Relaxed structures from a DFT study of Mn on Au's site at the 1/2⟨110⟩ 60° dislocation in Au (Fm-3m)

They can include metastable forms and reference structures, such as a clean host or a free molecule. Learned potentials proposed many of the starting structures, and made any amorphous part.

The defect in the dipole's cell (Au629Mn, net moment 4.2 μB), relaxed in PBEsol with the first 429 atoms held:
630
Lattice="43.9403 0 -0.7218 1.2405 28.2963 0.7132 0 0 8.6613" pbc="T T T"
Au 36.045 0.956 -0.277
Au 27.482 3.318 -0.309
Au 32.586 3.256 -0.284
Au 22.343 3.484 -0.265
Au 42.462 10.467 -0.264
Au 44.093 12.923 -0.321
Au 37.706 3.279 -0.156
Au 29.203 5.614 -0.243
Au 34.266 5.583 -0.192
Au 24.117 5.735 -0.234
Au 30.933 7.942 -0.177
Au 25.957 8.037 -0.189
Au 40.888 8.031 -0.162
Au 37.557 10.347 -0.157
Au 39.202 12.779 -0.186
Au 40.848 15.215 -0.201
Au 42.473 17.647 -0.219
Au 41.219 1.049 -0.068
Au 39.33 5.637 -0.109
Au 35.922 7.942 -0.146
Au 42.842 3.41 -0.025
Au 39.181 20.022 -0.03
Au 3.418 10.666 0.269
Au 39.146 24.696 0.317
Au 1.867 8.208 0.388
Au 1.799 15.387 0.369
Au 40.818 26.998 0.543
Au 42.774 22.468 0.58
Au 0.494 5.775 0.713
Au 44.384 24.811 0.692
Au 2.457 1.239 0.805
Au 4.097 3.591 0.917
Au 33.466 0.942 1.093
Au 7.662 1.351 1.085
Au 30.035 3.273 1.136
Au 18.012 1.334 1.193
Au 12.848 1.4 1.218
Au 35.143 3.259 1.212
Au 24.919 3.391 1.15
Au 19.751 3.582 1.217
Au 31.735 5.588 1.218
Au 26.666 5.664 1.198
Au 21.545 5.822 1.233
Au 5.761 5.899 1.224
Au 43.357 8.107 1.224
Au 40.011 10.398 1.245
Au 41.647 12.837 1.196
Au 43.294 15.285 1.17
Au 38.634 0.983 1.28
Au 9.334 3.659 1.262
Au 14.542 3.7 1.284
Au 36.798 5.597 1.295
Au 16.305 5.97 1.303
Au 33.429 7.931 1.283
Au 28.44 7.978 1.257
Au 38.409 7.977 1.301
Au 23.492 8.119 1.263
Au 18.646 8.322 1.307
Au 35.1 10.313 1.308
Au 36.76 12.731 1.304
Au 38.409 15.168 1.304
Au 40.026 17.601 1.315
Au 41.597 20.023 1.274
Au 43.805 1.14 1.448
Au 40.27 3.332 1.357
Au 41.872 5.698 1.374
Au 11.007 5.981 1.366
Au 9.122 8.33 1.445
Au 13.89 8.419 1.369
Au 20.42 10.669 1.357
Au 15.572 10.831 1.417
Au 10.721 10.801 1.496
Au 12.356 13.234 1.533
Au 17.24 13.196 1.471
Au 4.005 22.616 1.545
Au 2.067 27.171 1.468
Au 5.866 10.718 1.619
Au 7.485 13.149 1.627
Au 9.132 15.587 1.625
Au 14.023 15.634 1.564
Au 10.79 18.008 1.618
Au 15.715 18.008 1.606
Au 7.477 20.34 1.625
Au 12.456 20.394 1.639
Au 9.081 22.722 1.625
Au 5.604 24.982 1.56
Au 7.237 27.334 1.633
Au 4.296 8.295 1.67
Au 4.246 15.476 1.737
Au 5.88 17.917 1.686
Au 2.531 20.204 1.712
Au 40.108 22.419 1.679
Au 14.144 22.739 1.703
Au 10.732 25.063 1.705
Au 0.971 10.565 1.813
Au 2.598 13.026 1.765
Au 0.98 17.745 1.847
Au 15.841 25.058 1.786
Au 38.207 26.967 1.826
Au 12.407 27.382 1.825
Au 17.54 27.356 1.858
Au 41.772 24.726 1.986
Au 43.414 27.073 2.108
Au 1.488 3.501 2.22
Au 3.093 5.848 2.314
Au 5.052 1.319 2.366
Au 36.045 0.956 2.61
Au 10.262 1.38 2.627
Au 27.482 3.318 2.578
Au 32.586 3.256 2.603
Au 22.343 3.484 2.622
Au 6.723 3.623 2.591
Au 29.203 5.614 2.644
Au 42.462 10.467 2.623
Au 44.093 12.923 2.566
Au 44.024 20.101 2.555
Au 15.429 1.388 2.66
Au 37.706 3.279 2.731
Au 11.938 3.695 2.737
Au 17.148 3.66 2.698
Au 34.266 5.583 2.695
Au 24.117 5.735 2.653
Au 18.942 5.908 2.709
Au 30.933 7.942 2.711
Au 35.922 7.942 2.741
Au 25.957 8.037 2.698
Au 40.888 8.031 2.725
Au 21.054 8.219 2.725
Au 37.557 10.347 2.73
Au 39.202 12.779 2.701
Au 40.848 15.215 2.687
Au 42.473 17.647 2.668
Au 41.219 1.049 2.819
Au 39.33 5.637 2.779
Au 8.383 5.939 2.796
Au 13.651 5.997 2.784
Au 11.514 8.386 2.846
Au 16.263 8.397 2.781
Au 17.998 10.77 2.828
Au 42.842 3.41 2.863
Au 13.146 10.839 2.897
Au 14.798 13.238 2.943
Au 39.181 20.022 2.857
Au 1.439 22.538 2.922
Au 3.031 24.902 2.941
Au 6.713 8.3 2.967
Au 8.297 10.752 2.992
Au 9.92 13.196 3.019
Au 11.576 15.624 3.033
Au 16.472 15.608 2.99
Au 6.548 22.679 3.028
Au 4.653 27.264 2.984
Au 5.044 13.1 3.134
Au 6.69 15.538 3.118
Au 8.333 17.971 3.086
Au 13.252 18.023 3.052
Au 4.998 20.283 3.091
Au 9.963 20.378 3.069
Au 14.952 20.387 3.098
Au 11.613 22.74 3.112
Au 8.168 25.039 3.072
Au 3.418 10.666 3.156
Au 3.428 17.845 3.199
Au 39.146 24.696 3.204
Au 13.289 25.069 3.204
Au 9.827 27.364 3.191
Au 1.867 8.208 3.275
Au 1.799 15.387 3.256
Au 14.975 27.384 3.3
Au 40.818 26.998 3.43
Au 42.774 22.468 3.467
Au 0.494 5.775 3.6
Au 44.384 24.811 3.579
Au 2.457 1.239 3.692
Au 4.097 3.591 3.804
Au 33.466 0.942 3.98
Au 7.662 1.351 3.972
Au 30.035 3.273 4.023
Au 24.919 3.391 4.037
Au 18.012 1.334 4.08
Au 12.848 1.4 4.105
Au 35.143 3.259 4.099
Au 19.751 3.582 4.104
Au 9.334 3.659 4.149
Au 31.735 5.588 4.105
Au 26.666 5.664 4.085
Au 21.545 5.822 4.12
Au 5.761 5.899 4.111
Au 28.44 7.978 4.144
Au 43.357 8.107 4.111
Au 40.011 10.398 4.132
Au 41.647 12.837 4.083
Au 43.294 15.285 4.057
Au 38.634 0.983 4.167
Au 40.27 3.332 4.244
Au 14.542 3.7 4.171
Au 36.798 5.597 4.182
Au 16.305 5.97 4.191
Au 33.429 7.931 4.17
Au 38.409 7.977 4.188
Au 23.492 8.119 4.15
Au 18.646 8.322 4.194
Au 35.1 10.313 4.195
Au 20.42 10.669 4.245
Au 36.76 12.731 4.191
Au 38.409 15.168 4.191
Au 40.026 17.601 4.202
Au 41.597 20.023 4.161
Au 43.805 1.14 4.335
Au 41.872 5.698 4.261
Au 11.007 5.981 4.253
Au 9.122 8.33 4.332
Au 13.89 8.419 4.257
Au 15.572 10.831 4.304
Au 10.721 10.801 4.383
Au 12.356 13.234 4.42
Au 17.24 13.196 4.358
Au 4.005 22.616 4.433
Au 5.604 24.982 4.447
Au 2.067 27.171 4.355
Au 5.866 10.718 4.506
Au 7.485 13.149 4.514
Au 9.132 15.587 4.512
Au 14.023 15.634 4.451
Au 10.79 18.008 4.505
Au 15.715 18.008 4.493
Au 7.477 20.34 4.512
Au 12.456 20.394 4.526
Au 9.081 22.722 4.512
Au 7.237 27.334 4.52
Au 4.296 8.295 4.557
Au 4.246 15.476 4.624
Au 5.88 17.917 4.573
Au 2.531 20.204 4.599
Au 40.108 22.419 4.566
Au 14.144 22.739 4.59
Au 10.732 25.063 4.592
Au 0.971 10.565 4.7
Au 2.598 13.026 4.652
Au 0.98 17.745 4.734
Au 15.841 25.058 4.673
Au 38.207 26.968 4.713
Au 12.407 27.382 4.712
Au 17.54 27.356 4.746
Au 41.772 24.726 4.873
Au 43.414 27.073 4.996
Au 1.488 3.501 5.107
Au 3.093 5.848 5.201
Au 5.052 1.319 5.253
Au 44.024 20.101 5.442
Au 36.045 0.956 5.497
Au 10.262 1.38 5.514
Au 15.429 1.388 5.547
Au 27.482 3.318 5.465
Au 32.586 3.256 5.49
Au 22.343 3.484 5.51
Au 6.723 3.623 5.478
Au 29.203 5.614 5.531
Au 24.117 5.735 5.54
Au 42.462 10.467 5.51
Au 44.093 12.923 5.453
Au 37.706 3.279 5.618
Au 11.938 3.695 5.624
Au 17.148 3.66 5.586
Au 34.266 5.583 5.582
Au 18.942 5.908 5.596
Au 30.933 7.942 5.598
Au 35.922 7.942 5.628
Au 25.957 8.037 5.586
Au 40.888 8.031 5.612
Au 21.054 8.219 5.612
Au 37.557 10.347 5.617
Au 39.202 12.779 5.588
Au 40.848 15.215 5.574
Au 42.473 17.647 5.555
Au 41.219 1.049 5.706
Au 39.33 5.637 5.666
Au 8.383 5.94 5.683
Au 13.651 5.997 5.671
Au 11.514 8.386 5.733
Au 16.263 8.397 5.668
Au 17.998 10.77 5.715
Au 39.181 20.022 5.744
Au 42.842 3.41 5.75
Au 13.145 10.839 5.784
Au 14.798 13.238 5.83
Au 1.439 22.538 5.809
Au 3.031 24.902 5.828
Au 6.713 8.3 5.855
Au 8.297 10.752 5.879
Au 9.92 13.196 5.906
Au 11.576 15.624 5.92
Au 16.472 15.608 5.877
Au 13.252 18.023 5.939
Au 6.548 22.679 5.916
Au 4.653 27.264 5.871
Au 3.418 10.666 6.043
Au 5.044 13.1 6.021
Au 6.69 15.538 6.005
Au 8.333 17.971 5.973
Au 4.998 20.283 5.978
Au 9.963 20.378 5.956
Au 14.952 20.387 5.985
Au 11.613 22.74 5.999
Au 8.168 25.039 5.959
Au 1.799 15.387 6.143
Au 3.428 17.845 6.086
Au 39.146 24.696 6.091
Au 13.289 25.069 6.091
Au 9.827 27.364 6.078
Au 1.867 8.208 6.162
Au 14.975 27.384 6.187
Au 40.818 26.998 6.317
Au 42.774 22.468 6.354
Au 0.494 5.775 6.487
Au 44.384 24.811 6.466
Au 2.457 1.239 6.579
Au 4.097 3.591 6.692
Au 33.466 0.942 6.867
Au 7.662 1.351 6.859
Au 30.035 3.273 6.91
Au 24.919 3.391 6.925
Au 43.294 15.285 6.944
Au 18.012 1.334 6.968
Au 12.848 1.4 6.992
Au 35.143 3.259 6.987
Au 19.751 3.582 6.991
Au 9.334 3.659 7.037
Au 31.735 5.588 6.992
Au 26.666 5.664 6.973
Au 21.545 5.822 7.007
Au 5.761 5.899 6.998
Au 28.44 7.978 7.031
Au 23.492 8.119 7.038
Au 43.357 8.107 6.999
Au 40.011 10.398 7.019
Au 41.647 12.837 6.971
Au 41.597 20.023 7.048
Au 38.634 0.983 7.053
Au 40.27 3.332 7.131
Au 14.542 3.7 7.058
Au 36.798 5.597 7.069
Au 41.872 5.698 7.149
Au 11.007 5.981 7.14
Au 16.305 5.97 7.078
Au 33.429 7.931 7.057
Au 38.409 7.977 7.075
Au 18.646 8.322 7.081
Au 13.89 8.419 7.144
Au 35.1 10.313 7.083
Au 20.42 10.669 7.131
Au 36.76 12.731 7.079
Au 38.409 15.168 7.079
Au 40.026 17.601 7.09
Au 43.805 1.14 7.223
Au 9.122 8.33 7.219
Au 15.572 10.831 7.191
Au 17.24 13.196 7.245
Au 2.067 27.171 7.242
Au 10.721 10.801 7.27
Au 12.356 13.234 7.307
Au 14.023 15.634 7.338
Au 4.005 22.616 7.32
Au 5.604 24.982 7.334
Au 4.296 8.295 7.444
Au 5.866 10.718 7.393
Au 7.485 13.149 7.402
Au 9.132 15.587 7.399
Au 10.79 18.008 7.392
Au 15.715 18.008 7.38
Au 7.477 20.34 7.399
Au 12.456 20.394 7.413
Au 9.081 22.722 7.399
Au 7.237 27.334 7.407
Au 2.598 13.026 7.539
Au 4.246 15.476 7.511
Au 5.88 17.917 7.461
Au 2.531 20.204 7.486
Au 40.108 22.419 7.454
Au 14.144 22.739 7.477
Au 10.732 25.063 7.479
Au 0.971 10.565 7.586
Au 0.98 17.745 7.621
Au 15.841 25.058 7.56
Au 38.207 26.967 7.601
Au 12.407 27.382 7.599
Au 17.54 27.356 7.633
Au 41.772 24.726 7.76
Au 43.414 27.073 7.883
Au 1.488 3.502 7.994
Au 5.052 1.319 8.14
Au 3.093 5.848 8.088
Au 44.024 20.101 8.33
Au 10.262 1.38 8.401
Au 15.429 1.388 8.434
Au 6.723 3.623 8.365
Au 11.938 3.695 8.511
Au 17.148 3.66 8.472
Au 18.942 5.908 8.483
Au 21.054 8.219 8.499
Au 8.383 5.939 8.569
Au 13.651 5.997 8.558
Au 11.514 8.386 8.62
Au 16.263 8.397 8.555
Au 17.998 10.77 8.602
Au 6.713 8.3 8.741
Au 13.146 10.839 8.671
Au 14.798 13.238 8.717
Au 1.439 22.538 8.695
Au 3.031 24.902 8.715
Au 8.297 10.752 8.766
Au 9.92 13.196 8.793
Au 11.576 15.624 8.807
Au 16.472 15.608 8.764
Au 13.252 18.023 8.826
Au 9.963 20.378 8.843
Au 6.548 22.679 8.802
Au 8.168 25.039 8.846
Au 4.653 27.264 8.757
Au 5.044 13.1 8.908
Au 6.69 15.538 8.892
Au 8.333 17.971 8.86
Au 4.998 20.283 8.865
Au 14.952 20.387 8.872
Au 11.613 22.74 8.886
Au 3.428 17.845 8.973
Au 13.289 25.069 8.977
Au 9.827 27.364 8.965
Au 14.975 27.384 9.074
Au 30.896 0.942 -0.38
Au 25.763 1.047 -0.358
Au 20.599 1.246 -0.286
Au 32.637 10.304 -0.127
Au 27.718 10.378 -0.126
Au 29.419 12.73 -0.065
Au 34.316 12.699 -0.105
Au 35.973 15.123 -0.089
Au 37.596 17.567 -0.06
Au 24.542 12.903 -0.036
Au 31.094 15.091 -0.013
Au 26.218 15.251 0.033
Au 32.749 17.487 0.034
Au 21.356 15.456 0.074
Au 27.896 17.609 0.087
Au 23.059 17.799 0.146
Au 29.601 19.937 0.124
Au 34.376 19.935 0.084
Au 32.202 22.331 0.143
Au 37.484 22.38 0.123
Au 24.888 20.14 0.174
Au 19.938 20.302 0.224
Au 26.93 22.379 0.189
Au 33.926 24.627 0.185
Au 28.706 24.668 0.235
Au 21.757 22.605 0.272
Au 23.53 24.861 0.304
Au 30.437 26.94 0.264
Au 35.606 26.94 0.29
Au 25.276 27.091 0.326
Au 20.111 27.293 0.397
Au 28.332 0.977 1.065
Au 23.184 1.143 1.117
Au 30.175 10.324 1.316
Au 25.275 10.457 1.323
Au 31.868 12.694 1.363
Au 26.976 12.803 1.391
Au 22.11 13.008 1.426
Au 33.536 15.09 1.396
Au 35.173 17.519 1.435
Au 28.652 15.146 1.457
Au 23.786 15.344 1.5
Au 18.917 15.546 1.533
Au 30.318 17.505 1.512
Au 36.773 19.989 1.485
Au 25.475 17.677 1.574
Au 20.622 17.891 1.6
Au 31.999 19.908 1.559
Au 27.259 20.008 1.593
Au 34.857 22.342 1.559
Au 29.566 22.359 1.63
Au 31.323 24.629 1.642
Au 22.409 20.226 1.658
Au 17.445 20.356 1.664
Au 24.328 22.517 1.69
Au 19.211 22.673 1.725
Au 36.534 24.66 1.655
Au 26.119 24.75 1.709
Au 33.02 26.925 1.703
Au 27.856 27.002 1.734
Au 20.954 24.951 1.775
Au 22.689 27.201 1.808
Au 30.897 0.943 2.508
Au 25.763 1.046 2.529
Au 20.599 1.247 2.601
Au 32.637 10.303 2.76
Au 27.718 10.377 2.761
Au 22.843 10.557 2.78
Au 29.42 12.723 2.822
Au 34.316 12.698 2.782
Au 35.974 15.122 2.798
Au 37.597 17.567 2.827
Au 24.54 12.895 2.852
Au 19.678 13.114 2.891
Au 31.092 15.094 2.873
Au 26.218 15.23 2.924
Au 32.745 17.489 2.92
Au 21.355 15.454 2.962
Au 27.898 17.57 2.99
Au 23.052 17.795 3.034
Au 18.175 17.963 3.05
Au 29.63 19.935 3.037
Au 34.385 19.934 2.97
Au 32.217 22.33 3.032
Au 37.486 22.38 3.01
Au 24.854 20.127 3.082
Au 19.928 20.302 3.111
Au 26.929 22.419 3.098
Au 33.931 24.629 3.073
Au 28.715 24.671 3.117
Au 21.758 22.604 3.157
Au 16.675 22.718 3.165
Au 23.531 24.859 3.188
Au 18.393 25.019 3.232
Au 30.438 26.942 3.152
Au 35.607 26.941 3.178
Au 25.272 27.1 3.213
Au 20.11 27.293 3.284
Au 28.332 0.977 3.953
Au 23.184 1.143 4.008
Au 30.175 10.322 4.205
Au 25.274 10.455 4.211
Au 31.868 12.695 4.249
Au 26.976 12.798 4.281
Au 22.11 13.008 4.314
Au 28.652 15.143 4.345
Au 33.536 15.09 4.282
Au 35.173 17.519 4.32
Au 23.786 15.345 4.389
Au 18.918 15.546 4.421
Au 30.319 17.504 4.404
Au 32.002 19.908 4.448
Au 36.773 19.989 4.376
Au 34.858 22.342 4.447
Au 25.475 17.678 4.455
Au 20.623 17.892 4.49
Au 27.254 20.015 4.526
Au 22.41 20.227 4.546
Au 29.566 22.361 4.512
Au 31.323 24.63 4.53
Au 36.535 24.661 4.542
Au 17.446 20.357 4.554
Au 24.326 22.52 4.574
Au 19.211 22.673 4.611
Au 26.12 24.749 4.596
Au 33.021 26.925 4.591
Au 27.855 27.001 4.621
Au 20.954 24.951 4.661
Au 22.689 27.201 4.694
Au 30.896 0.942 5.395
Au 25.762 1.047 5.417
Au 20.599 1.246 5.488
Au 32.637 10.304 5.647
Au 27.718 10.376 5.649
Au 22.844 10.558 5.668
Au 29.419 12.729 5.71
Au 34.316 12.699 5.669
Au 24.541 12.9 5.74
Au 35.973 15.123 5.685
Au 37.596 17.567 5.714
Au 19.679 13.116 5.778
Au 31.093 15.092 5.759
Au 26.218 15.243 5.814
Au 21.357 15.457 5.85
Au 32.75 17.487 5.805
Au 27.894 17.6 5.888
Au 23.061 17.803 5.923
Au 18.174 17.964 5.937
Au 29.605 19.94 5.946
Au 34.377 19.935 5.857
Au 32.204 22.331 5.922
Au 37.485 22.38 5.897
Au 24.89 20.147 5.991
Au 19.938 20.303 5.998
Au 26.922 22.376 6.007
Au 21.757 22.605 6.043
Au 33.927 24.628 5.96
Au 28.704 24.667 6.001
Au 30.436 26.939 6.039
Au 16.676 22.719 6.052
Au 23.529 24.862 6.074
Au 18.393 25.019 6.119
Au 35.606 26.94 6.065
Au 25.277 27.09 6.1
Au 20.11 27.293 6.171
Au 28.332 0.977 6.84
Au 23.186 1.14 6.893
Au 30.174 10.325 7.091
Au 25.275 10.458 7.098
Au 31.868 12.694 7.137
Au 26.976 12.802 7.167
Au 22.11 13.009 7.201
Au 33.535 15.09 7.17
Au 28.65 15.15 7.232
Au 35.173 17.518 7.208
Au 23.789 15.355 7.275
Au 18.918 15.546 7.307
Au 30.33 17.494 7.286
Au 25.492 17.724 7.347
Au 31.998 19.909 7.334
Au 36.769 19.989 7.261
Au 34.855 22.341 7.334
Au 20.623 17.892 7.375
Mn 27.263 20.004 7.388
Au 22.416 20.227 7.433
Au 17.449 20.357 7.439
Au 29.518 22.358 7.401
Au 31.311 24.623 7.416
Au 36.532 24.66 7.429
Au 24.315 22.533 7.465
Au 19.211 22.673 7.499
Au 26.126 24.744 7.483
Au 20.954 24.951 7.548
Au 33.018 26.923 7.477
Au 27.857 27.001 7.508
Au 22.689 27.201 7.582
Au 22.844 10.559 8.554
Au 19.678 13.115 8.665
Au 18.174 17.963 8.823
Au 16.676 22.718 8.939
Au 18.393 25.019 9.006
